Relaxed structures from a DFT study of these cases:
- MoCl5 adsorbed on a full inhibitor layer of butylphosphonic acid (bound by BuPO3H2 + OH* → PC4H10O3* + H2O; 5.6 per nm²) on Cu2O(100) with 5.6 bridging OH per nm² (a model of copper's native oxide)
- the reaction [C4H9O3P]H* + MoCl5 → [C4H9O3P]MoCl4* + HCl at a full inhibitor layer of butylphosphonic acid (bound by BuPO3H2 + OH* → PC4H10O3* + H2O; 5.6 per nm²) on Cu2O(100) with 5.6 bridging OH per nm² (a model of copper's native oxide)
- MoCl5 adsorbed on a full inhibitor layer of butylphosphonic acid (bound by BuPO3H2 + OH* → PC4H10O3* + H2O; 5.6 per nm²), less one molecule per cell, on Cu2O(100) with 5.6 bridging OH per nm² (a model of copper's native oxide)
- the reaction O-H* + MoCl5 → O-MoCl4* + HCl at a full inhibitor layer of butylphosphonic acid (bound by BuPO3H2 + OH* → PC4H10O3* + H2O; 5.6 per nm²), less one molecule per cell, on Cu2O(100) with 5.6 bridging OH per nm² (a model of copper's native oxide)
- the reaction [C4H9O3P]H* + MoCl5 → [C4H9O3P]MoCl4* + HCl at a full inhibitor layer of butylphosphonic acid (bound by BuPO3H2 + OH* → PC4H10O3* + H2O; 5.6 per nm²), less one molecule per cell, on Cu2O(100) with 5.6 bridging OH per nm² (a model of copper's native oxide)

They can include metastable forms and reference structures, such as a clean host or a free molecule. Learned potentials proposed many of the starting structures, and made any amorphous part.

A slab (C32Cu64H88O56P8), relaxed in r2SCAN+rVV10 with the first 56 atoms held:
248
Lattice="11.9648 0 0 0 11.9648 0 0 0 30" pbc="T T F"
H 2.984 0.804 6.008
H 8.967 0.816 6.012
H 5.975 3.802 6.002
H 11.955 3.81 6.005
H 2.991 6.791 6.003
H 8.97 6.787 6
H 5.982 9.79 6.003
H 11.963 9.783 6.015
O 5.976 2.989 6.521
O 11.957 2.994 6.521
O 2.989 5.976 6.522
O 8.971 5.975 6.521
O 5.98 8.975 6.521
O 11.962 8.967 6.53
O 2.984 11.954 6.526
O 8.966 11.963 6.525
Cu 1.565 0.014 7.71
Cu 4.402 0.014 7.711
Cu 7.549 0.019 7.712
Cu 10.384 0.017 7.71
Cu 1.411 3.013 7.706
Cu 4.558 3.011 7.706
Cu 7.394 3.013 7.707
Cu 10.54 3.014 7.707
Cu 1.57 6.001 7.707
Cu 4.406 5.999 7.709
Cu 7.552 5.999 7.706
Cu 10.388 6.001 7.708
Cu 1.416 8.988 7.714
Cu 4.563 8.997 7.707
Cu 7.397 8.995 7.708
Cu 10.542 8.988 7.713
O 5.975 0.001 8.656
O 2.984 2.989 8.651
O 8.967 2.991 8.653
O 5.98 5.982 8.652
O 11.962 5.983 8.652
O 2.992 8.972 8.655
O 8.968 8.971 8.656
O 11.957 11.963 8.655
Cu 2.983 1.487 9.713
Cu 5.978 1.505 9.71
Cu 8.969 1.488 9.714
Cu 11.959 1.503 9.708
Cu 2.985 4.491 9.708
Cu 5.98 4.481 9.716
Cu 8.97 4.493 9.71
Cu 11.96 4.482 9.714
Cu 2.989 7.469 9.715
Cu 5.978 7.486 9.708
Cu 8.969 7.469 9.718
Cu 11.961 7.485 9.71
Cu 2.986 10.476 9.71
Cu 5.977 10.463 9.717
Cu 8.969 10.476 9.71
Cu 11.958 10.46 9.715
O 5.971 2.991 10.79
O 11.96 2.989 10.787
O 2.986 5.976 10.789
O 8.948 5.977 10.792
O 0.003 8.969 10.791
O 5.975 8.97 10.791
O 2.995 11.961 10.787
O 8.954 11.962 10.786
Cu 1.458 2.945 11.904
Cu 4.5 2.951 11.888
Cu 7.435 2.958 11.902
Cu 10.483 2.96 11.88
Cu 1.513 5.938 11.886
Cu 4.436 5.948 11.921
Cu 10.412 5.94 11.905
Cu 7.479 5.955 11.9
Cu 1.468 8.929 11.904
Cu 4.509 8.932 11.898
Cu 7.437 8.924 11.908
Cu 10.493 8.923 11.887
Cu 1.521 11.929 11.88
Cu 4.446 11.926 11.915
Cu 7.483 11.931 11.884
Cu 10.424 11.922 11.887
O 2.989 2.896 12.908
O 8.969 2.927 12.9
O 5.966 5.938 12.928
O 11.953 5.903 12.894
O 2.995 8.88 12.917
O 8.976 8.868 12.902
O 5.978 11.9 12.915
O 11.96 11.896 12.878
Cu 8.844 10.527 13.745
Cu 5.877 1.583 13.791
Cu 11.835 1.574 13.765
Cu 2.88 4.552 13.776
Cu 8.84 4.566 13.788
Cu 11.904 7.544 13.78
Cu 5.868 7.57 13.832
Cu 2.878 10.531 13.785
Cu 2.939 1.302 13.904
Cu 8.922 1.335 13.882
Cu 11.913 4.324 13.894
Cu 5.949 4.353 13.915
Cu 2.944 7.292 13.914
Cu 8.898 7.293 13.912
Cu 0.029 10.314 13.879
Cu 5.958 10.316 13.913
O 8.875 11.85 15.142
O 5.901 2.92 15.181
O 11.848 2.896 15.174
O 2.881 5.859 15.201
O 8.842 5.87 15.208
O 5.891 8.909 15.218
O 11.961 8.884 15.155
O 2.883 11.835 15.204
O 2.359 2.766 15.649
O 11.363 11.793 15.623
O 8.369 2.793 15.698
O 11.325 5.811 15.685
O 5.352 5.859 15.747
O 2.453 8.708 15.738
O 8.354 8.714 15.711
O 5.36 11.804 15.689
P 9.978 11.655 16.231
P 0.976 2.697 16.272
P 6.976 2.725 16.298
H 3.219 3.572 16.319
P 3.958 5.669 16.317
P 9.942 5.697 16.302
P 1.042 8.673 16.296
P 6.967 8.722 16.334
H 9.215 9.555 16.319
P 3.979 11.666 16.305
H 0.217 0.629 16.353
H 6.179 0.66 16.391
H 9.204 3.614 16.392
H 0.19 6.628 16.389
H 3.281 9.561 16.409
H 6.141 6.688 16.495
O 0.739 1.325 16.948
O 3.788 4.243 16.898
O 9.804 10.254 16.857
O 6.722 1.355 16.973
O 9.741 4.314 16.971
O 0.734 7.316 16.976
O 3.801 10.282 16.977
O 6.658 7.398 17.08
H 7.206 10.906 17.246
H 4.096 1.833 17.34
H 10.092 1.81 17.28
H 1.165 4.827 17.316
H 7.132 4.864 17.332
H 10.101 7.823 17.341
H 1.205 10.824 17.298
H 4.08 7.715 17.544
C 9.754 0.823 17.601
C 0.794 3.85 17.63
C 0.836 9.851 17.629
C 6.863 9.947 17.635
C 3.757 0.848 17.664
C 6.783 3.882 17.654
C 9.742 6.845 17.662
H 2.683 0.914 17.842
H 8.679 0.891 17.775
H 11.685 3.948 17.797
H 5.71 3.956 17.829
C 3.688 6.719 17.754
H 8.669 6.934 17.843
H 11.725 9.944 17.779
H 2.608 6.806 17.876
H 5.803 10.048 17.869
H 5.552 0.31 18.749
H 11.543 0.28 18.688
H 2.559 3.292 18.749
H 8.564 3.31 18.743
H 11.525 6.246 18.735
H 8.71 9.486 18.669
H 2.588 9.327 18.801
C 4.485 0.426 18.944
C 10.477 0.401 18.881
C 1.485 3.387 18.916
C 7.498 3.439 18.935
H 5.395 6.052 18.901
C 10.465 6.404 18.938
C 1.51 9.43 18.94
C 7.646 9.554 18.893
C 4.311 6.117 19.02
H 3.943 5.094 19.133
H 1.117 2.395 19.193
H 1.129 8.451 19.248
H 7.328 8.564 19.223
H 10.099 11.394 19.215
H 7.111 2.465 19.251
H 10.059 5.445 19.278
H 4.112 11.415 19.276
H 10.596 2.416 19.607
H 4.765 8.827 19.621
H 4.598 2.438 19.687
H 1.526 5.368 19.744
H 7.613 5.443 19.71
H 10.662 8.415 19.662
H 1.523 11.446 19.683
H 7.72 11.558 19.667
C 10.288 1.433 19.987
C 10.321 7.444 20.043
C 1.231 10.449 20.039
C 7.434 10.559 20.019
C 4.294 1.45 20.057
C 1.234 4.36 20.062
C 7.321 4.447 20.067
H 9.222 1.522 20.221
H 0.152 10.497 20.213
H 3.228 1.531 20.293
H 0.159 4.408 20.264
H 6.26 4.517 20.33
C 4.001 6.903 20.294
H 2.94 7.178 20.309
H 9.261 7.571 20.284
H 6.368 10.617 20.256
H 5.919 7.851 20.529
C 4.868 8.139 20.465
H 0.174 1.063 21.059
H 6.149 1.081 21.12
H 9.199 4.041 21.076
H 0.202 7.006 21.098
H 9.288 10.146 21.073
H 3.059 3.971 21.17
H 4.156 6.244 21.155
H 3.03 10.207 21.218
C 5.075 1.114 21.319
C 11.065 1.112 21.256
C 1.979 3.991 21.337
C 8.131 4.088 21.305
C 11.096 7.089 21.304
C 1.947 10.148 21.346
C 8.216 10.211 21.278
H 4.619 8.685 21.376
H 4.785 0.136 21.714
H 10.763 0.148 21.672
H 1.682 3.002 21.695
H 7.837 3.11 21.697
H 10.765 6.13 21.713
H 1.709 9.144 21.706
H 7.901 9.244 21.679
H 10.901 1.873 22.023
H 4.901 1.855 22.103
H 1.777 4.709 22.135
H 7.991 4.822 22.101
H 10.962 7.846 22.079
H 1.664 10.859 22.125
H 8.068 10.96 22.059

A slab (C28Cl5Cu64H79MoO54P7, net moment 2.3 μB), relaxed in r2SCAN+rVV10 with the first 56 atoms held:
238
Lattice="11.9648 0 0 0 11.9648 0 0 0 32.5" pbc="T T F"
H 2.984 0.804 6.008
H 8.967 0.816 6.012
H 5.975 3.802 6.002
H 11.955 3.81 6.005
H 2.991 6.791 6.003
H 8.97 6.787 6
H 5.982 9.79 6.003
H 11.963 9.783 6.015
O 5.976 2.989 6.521
O 11.957 2.994 6.521
O 2.989 5.976 6.522
O 8.971 5.975 6.521
O 5.98 8.975 6.521
O 11.962 8.967 6.53
O 2.984 11.954 6.526
O 8.966 11.963 6.525
Cu 1.565 0.014 7.71
Cu 4.402 0.014 7.711
Cu 7.549 0.019 7.711
Cu 10.384 0.017 7.71
Cu 1.411 3.013 7.706
Cu 4.558 3.011 7.706
Cu 7.394 3.013 7.707
Cu 10.54 3.014 7.707
Cu 1.57 6.001 7.707
Cu 4.406 5.999 7.708
Cu 7.552 5.999 7.706
Cu 10.388 6.001 7.708
Cu 1.416 8.988 7.714
Cu 4.563 8.997 7.707
Cu 7.397 8.995 7.708
Cu 10.542 8.988 7.713
O 5.975 0.001 8.656
O 2.984 2.989 8.651
O 8.967 2.991 8.653
O 5.98 5.982 8.652
O 11.962 5.983 8.652
O 2.992 8.972 8.655
O 8.968 8.971 8.656
O 11.957 11.963 8.655
Cu 2.983 1.487 9.713
Cu 5.978 1.505 9.71
Cu 8.969 1.488 9.714
Cu 11.959 1.503 9.708
Cu 2.985 4.491 9.708
Cu 5.98 4.481 9.716
Cu 8.97 4.493 9.71
Cu 11.96 4.482 9.714
Cu 2.989 7.469 9.715
Cu 5.978 7.486 9.708
Cu 8.969 7.469 9.718
Cu 11.961 7.485 9.71
Cu 2.986 10.476 9.71
Cu 5.977 10.463 9.717
Cu 8.969 10.476 9.71
Cu 11.958 10.46 9.715
O 6.031 2.989 10.784
O 11.96 2.989 10.771
O 3.04 5.977 10.782
O 8.929 5.973 10.78
O 0.034 8.974 10.803
O 5.947 8.972 10.799
O 2.988 11.963 10.792
O 8.895 11.96 10.794
Cu 10.479 2.905 11.85
Cu 1.518 3.042 11.792
Cu 1.534 6.05 11.824
Cu 10.419 6.03 11.846
Cu 1.481 11.883 11.845
Cu 7.496 2.927 11.886
Cu 4.561 3.016 11.867
Cu 4.497 5.977 11.895
Cu 7.498 5.983 11.923
Cu 7.437 8.914 11.881
Cu 10.495 8.932 11.872
Cu 1.492 8.97 11.95
Cu 4.484 8.954 11.919
Cu 4.437 11.914 11.92
Cu 7.455 11.888 11.946
Cu 10.373 11.874 11.893
O 3.025 3.073 12.84
O 0 6.169 12.798
O 9 2.836 12.914
O 5.99 6.021 12.95
O 8.966 8.841 12.884
O 11.927 11.781 12.858
O 3.01 8.923 13.008
O 5.929 11.858 12.989
Cu 2.818 1.465 13.696
Cu 0.122 4.545 13.699
Cu 8.98 4.525 13.707
Cu 11.956 1.413 13.794
Cu 6.011 1.541 13.808
Cu 2.79 4.664 13.757
Cu 8.927 10.445 13.825
Cu 9.069 1.266 13.93
Cu 6.195 4.46 13.928
Cu 5.784 7.625 13.852
Cu 0.062 7.675 13.889
Cu 9.028 7.3 13.954
Cu 3.011 7.373 14.034
Cu 5.883 10.318 13.99
Cu 0.105 10.355 14.046
Cu 2.885 10.516 13.956
O 0.242 2.992 14.703
O 2.703 0.118 14.99
O 6.233 2.947 15.05
O 9.146 5.79 15.133
O 2.871 5.894 15.207
O 9.032 11.777 15.173
O 0.202 8.941 15.3
O 5.8 8.929 15.252
H 11.67 3.108 15.503
O 11.656 5.875 15.572
O 8.296 8.728 15.671
O 11.519 11.814 15.702
O 8.619 2.573 15.791
O 5.308 5.539 15.776
O 2.641 9.12 16.013
P 7.18 2.606 16.249
P 10.299 5.584 16.175
H 9.522 3.47 16.299
P 3.893 5.431 16.307
P 6.927 8.644 16.319
H 9.289 9.551 16.34
P 10.148 11.595 16.277
P 3.149 0.532 16.442
O 4.309 1.499 16.421
H 6.119 6.532 16.386
H 0.577 6.681 16.364
H 1.619 2.222 16.484
H 3.957 3.13 16.458
P 1.232 8.791 16.473
O 10.29 4.1 16.647
H 5.728 1.147 16.726
O 6.751 1.189 16.748
O 3.477 3.976 16.687
H 3.223 10.315 16.708
O 9.946 10.153 16.841
O 6.684 7.23 16.903
O 1.087 7.331 16.971
H 0.877 0.778 17.097
C 1.775 1.388 17.181
H 7.231 4.759 17.202
O 3.566 11.176 17.151
H 10.247 7.637 17.31
H 7.079 10.747 17.415
H 10.171 1.684 17.472
H 3.767 7.441 17.491
C 6.968 3.769 17.584
C 9.978 6.614 17.593
C 9.837 0.673 17.708
C 6.764 9.742 17.716
H 0.972 10.8 17.717
H 8.753 0.71 17.845
H 5.905 3.795 17.841
C 3.662 6.391 17.79
H 8.898 6.611 17.765
C 0.803 9.742 17.919
H 5.7 9.805 17.97
H 2.62 6.264 18.083
H 11.698 9.614 18.08
H 1.215 3.884 18.156
C 1.999 1.938 18.59
H 8.841 3.275 18.565
H 11.809 6.118 18.647
H 8.64 9.164 18.629
H 3.026 2.291 18.72
H 0.006 2.745 18.701
H 5.626 6.102 18.665
C 7.793 3.431 18.832
H 11.591 0.204 18.898
C 1.033 3.081 18.882
C 10.737 6.18 18.852
C 7.586 9.227 18.912
C 10.502 0.194 19.004
C 4.579 6.061 18.967
H 2.664 9.414 18.993
H 10.415 5.177 19.144
H 7.262 8.211 19.158
C 1.589 9.283 19.153
H 10.217 11.123 19.209
H 1.864 1.141 19.328
H 7.425 2.498 19.271
H 4.381 5.043 19.319
H 1.42 8.213 19.31
H 8.011 5.491 19.409
H 10.76 8.171 19.639
H 4.514 8.072 19.727
C 7.691 4.547 19.866
H 7.669 11.148 19.881
H 10.348 2.116 19.954
C 10.491 7.166 19.986
Cl 4.372 11.754 20.032
H 6.644 4.673 20.138
C 4.353 7.054 20.106
C 7.442 10.108 20.146
C 10.108 1.074 20.187
H 9.418 7.204 20.202
H 9.021 1.038 20.316
C 1.173 3.61 20.301
H 1.387 11.113 20.253
H 3.303 7.012 20.416
C 1.175 10.049 20.403
H 2.174 4.012 20.473
H 0.447 4.397 20.507
H 0.089 9.97 20.533
H 6.4 10.096 20.471
Cl 4.851 2.844 20.948
H 9.554 4.121 20.912
H 1.02 2.816 21.035
H 6.306 6.907 21.036
H 9.382 9.667 21.025
C 8.493 4.272 21.128
H 0.369 6.786 21.063
C 5.252 6.815 21.31
C 11.26 6.846 21.257
C 8.324 9.657 21.3
H 11.877 0.727 21.4
C 10.789 0.678 21.488
H 2.973 9.614 21.528
H 8.122 3.376 21.626
H 8.07 8.64 21.612
C 1.891 9.557 21.65
H 5.103 5.815 21.724
H 10.947 5.89 21.682
H 8.409 5.102 21.832
H 10.525 11.625 21.782
H 1.633 8.52 21.872
Mo 4.908 0.714 22.024
H 11.101 7.614 22.017
H 5.051 7.547 22.094
H 8.188 10.307 22.165
H 10.491 1.344 22.3
H 1.631 10.159 22.522
Cl 7.073 1.085 22.565
Cl 5.071 10.566 23.023
Cl 3.172 1.293 23.32

A slab (C28Cl5Cu64H79MoO54P7, net moment 1 μB), relaxed in r2SCAN+rVV10 with the first 56 atoms held:
238
Lattice="11.9648 0 0 0 11.9648 0 0 0 32.5" pbc="T T F"
H 2.984 0.804 6.008
H 8.967 0.816 6.012
H 5.975 3.802 6.002
H 11.955 3.81 6.005
H 2.991 6.791 6.003
H 8.97 6.787 6
H 5.982 9.79 6.003
H 11.963 9.783 6.015
O 5.976 2.989 6.521
O 11.957 2.994 6.521
O 2.989 5.976 6.522
O 8.971 5.975 6.521
O 5.98 8.975 6.521
O 11.962 8.967 6.53
O 2.984 11.954 6.526
O 8.966 11.963 6.525
Cu 1.565 0.014 7.71
Cu 4.402 0.014 7.711
Cu 7.549 0.019 7.711
Cu 10.384 0.017 7.71
Cu 1.411 3.013 7.706
Cu 4.558 3.011 7.706
Cu 7.394 3.013 7.707
Cu 10.54 3.014 7.707
Cu 1.57 6.001 7.707
Cu 4.406 5.999 7.708
Cu 7.552 5.999 7.706
Cu 10.388 6.001 7.708
Cu 1.416 8.988 7.714
Cu 4.563 8.997 7.707
Cu 7.397 8.995 7.708
Cu 10.542 8.988 7.713
O 5.975 0.001 8.656
O 2.984 2.989 8.651
O 8.967 2.991 8.653
O 5.98 5.982 8.652
O 11.962 5.983 8.652
O 2.992 8.972 8.655
O 8.968 8.971 8.656
O 11.957 11.963 8.655
Cu 2.983 1.487 9.713
Cu 5.978 1.505 9.71
Cu 8.969 1.488 9.714
Cu 11.959 1.503 9.708
Cu 2.985 4.491 9.708
Cu 5.98 4.481 9.716
Cu 8.97 4.493 9.71
Cu 11.96 4.482 9.714
Cu 2.989 7.469 9.715
Cu 5.978 7.486 9.708
Cu 8.969 7.469 9.718
Cu 11.961 7.485 9.71
Cu 2.986 10.476 9.71
Cu 5.977 10.463 9.717
Cu 8.969 10.476 9.71
Cu 11.958 10.46 9.715
O 6.023 2.99 10.785
O 11.959 2.99 10.77
O 3.023 5.978 10.779
O 8.909 5.972 10.782
O 0.025 8.975 10.805
O 5.958 8.971 10.8
O 3.009 11.963 10.793
O 8.92 11.959 10.792
Cu 10.478 2.918 11.848
Cu 1.512 3 11.8
Cu 1.512 6.049 11.814
Cu 7.493 2.931 11.881
Cu 4.55 2.992 11.866
Cu 4.474 5.969 11.901
Cu 7.478 5.971 11.931
Cu 10.392 6.022 11.858
Cu 7.443 8.894 11.887
Cu 10.489 8.908 11.879
Cu 1.491 8.999 11.946
Cu 4.493 8.97 11.916
Cu 1.511 11.907 11.856
Cu 4.464 11.919 11.913
Cu 7.477 11.893 11.936
Cu 10.404 11.887 11.884
O 3.017 3.022 12.845
O 11.946 6.166 12.797
O 8.999 2.849 12.909
O 8.966 8.786 12.902
O 11.952 11.825 12.858
O 5.966 5.998 12.958
O 3.015 8.974 13
O 5.958 11.871 12.981
Cu 8.944 4.529 13.726
Cu 0.105 4.557 13.718
Cu 2.761 4.668 13.677
Cu 2.921 1.444 13.77
Cu 0.01 1.451 13.808
Cu 6.012 1.557 13.799
Cu 8.928 10.417 13.779
Cu 9.09 1.268 13.907
Cu 5.799 7.594 13.873
Cu 0.123 7.674 13.873
Cu 6.191 4.456 13.955
Cu 8.911 7.257 13.991
Cu 3.048 7.405 13.989
Cu 5.896 10.321 13.965
Cu 0.2 10.39 14.024
Cu 2.972 10.531 14.011
O 0.244 3.021 14.739
O 2.902 0.116 15.084
O 6.239 2.941 15.069
O 2.913 5.916 15.13
O 9.059 11.748 15.114
O 9.026 5.76 15.195
O 5.774 8.934 15.221
O 0.334 8.958 15.248
H 11.672 3.129 15.539
O 11.531 5.966 15.578
O 11.55 11.792 15.67
O 8.652 2.584 15.767
O 8.218 8.593 15.777
O 5.329 5.55 15.863
O 2.736 9.093 16.084
P 7.218 2.59 16.239
O 3.446 3.831 16.235
P 3.876 5.337 16.22
P 10.205 5.617 16.217
P 10.175 11.524 16.211
H 9.542 3.483 16.32
H 0.51 6.709 16.345
H 9.261 9.475 16.289
H 4.014 3.034 16.441
P 6.829 8.7 16.375
H 1.666 2.198 16.493
P 1.301 8.772 16.464
P 3.212 0.51 16.575
H 6.001 6.641 16.583
O 6.82 1.16 16.713
O 4.379 1.464 16.686
O 10.271 4.134 16.697
O 10.015 10.045 16.682
H 5.792 1.124 16.787
H 3.247 10.289 16.828
O 1.11 7.306 16.926
H 7.043 10.923 16.988
H 0.901 0.744 17.059
O 6.408 7.409 17.132
C 1.786 1.367 17.199
H 7.209 4.722 17.285
O 3.537 11.149 17.317
H 10.093 1.58 17.44
H 10.097 7.662 17.365
C 6.708 10.038 17.537
C 6.988 3.704 17.616
C 9.86 6.632 17.646
C 9.831 0.546 17.667
H 3.601 7.114 17.73
H 1.002 10.759 17.746
H 8.751 0.517 17.829
C 3.46 6.031 17.805
H 8.781 6.6 17.828
H 5.649 10.199 17.755
H 5.924 3.677 17.869
H 2.388 5.874 17.917
C 0.836 9.696 17.916
H 11.732 9.553 18.066
H 1.17 3.88 18.219
H 11.877 2.711 18.526
C 1.913 1.911 18.622
H 8.888 3.354 18.594
H 8.571 9.705 18.595
H 11.71 6.17 18.681
H 11.64 0.158 18.805
H 2.923 2.288 18.806
C 7.824 3.313 18.841
C 7.523 9.895 18.836
C 10.556 0.088 18.936
C 0.905 3.031 18.863
C 10.639 6.224 18.901
H 4.139 4.372 19.029
C 4.183 5.469 19.026
H 5.239 5.753 19.013
H 2.699 9.273 18.953
H 7.6 2.28 19.122
C 1.622 9.205 19.139
H 10.333 11 19.134
H 10.332 5.22 19.21
H 1.397 8.148 19.309
H 4.928 8.675 19.32
H 7.487 10.872 19.329
H 1.767 1.109 19.352
H 7.235 7.84 19.465
H 7.677 5.271 19.73
H 10.68 8.22 19.689
C 7.03 8.849 19.834
H 10.377 1.973 19.95
Cl 5.206 0.882 19.984
C 7.545 4.223 20.033
C 10.403 7.216 20.035
C 10.137 0.922 20.139
H 9.051 0.868 20.247
C 5.553 8.973 20.166
H 1.549 11.057 20.224
C 0.848 3.457 20.321
H 6.494 4.117 20.321
H 2.456 5.727 20.269
C 3.519 5.992 20.299
H 3.556 7.084 20.297
H 9.333 7.258 20.258
C 1.286 10.006 20.388
H 5.295 10.002 20.423
H 0.209 4.33 20.46
H 0.204 9.983 20.553
H 1.842 3.697 20.701
H 7.616 8.979 20.748
H 0.463 2.653 20.95
H 9.492 4.011 20.973
H 5.287 8.341 21.015
H 0.284 6.793 21.093
C 8.433 3.906 21.227
C 11.179 6.875 21.298
C 10.786 0.468 21.437
H 11.877 0.496 21.378
H 3.092 9.515 21.471
H 8.277 2.882 21.572
H 4.091 4.354 21.602
C 4.15 5.445 21.568
H 5.205 5.723 21.638
C 2.011 9.494 21.621
H 10.849 5.923 21.72
H 10.488 11.411 21.683
H 1.727 8.464 21.851
H 8.221 4.574 22.064
H 11.045 7.641 22.064
Cl 7.437 0.001 22.166
Cl 2.935 1.383 22.248
Mo 5.201 0.751 22.269
H 10.477 1.103 22.269
H 3.647 5.827 22.458
H 1.792 10.111 22.493
Cl 5.797 2.609 23.365
Cl 4.694 10.889 23.475
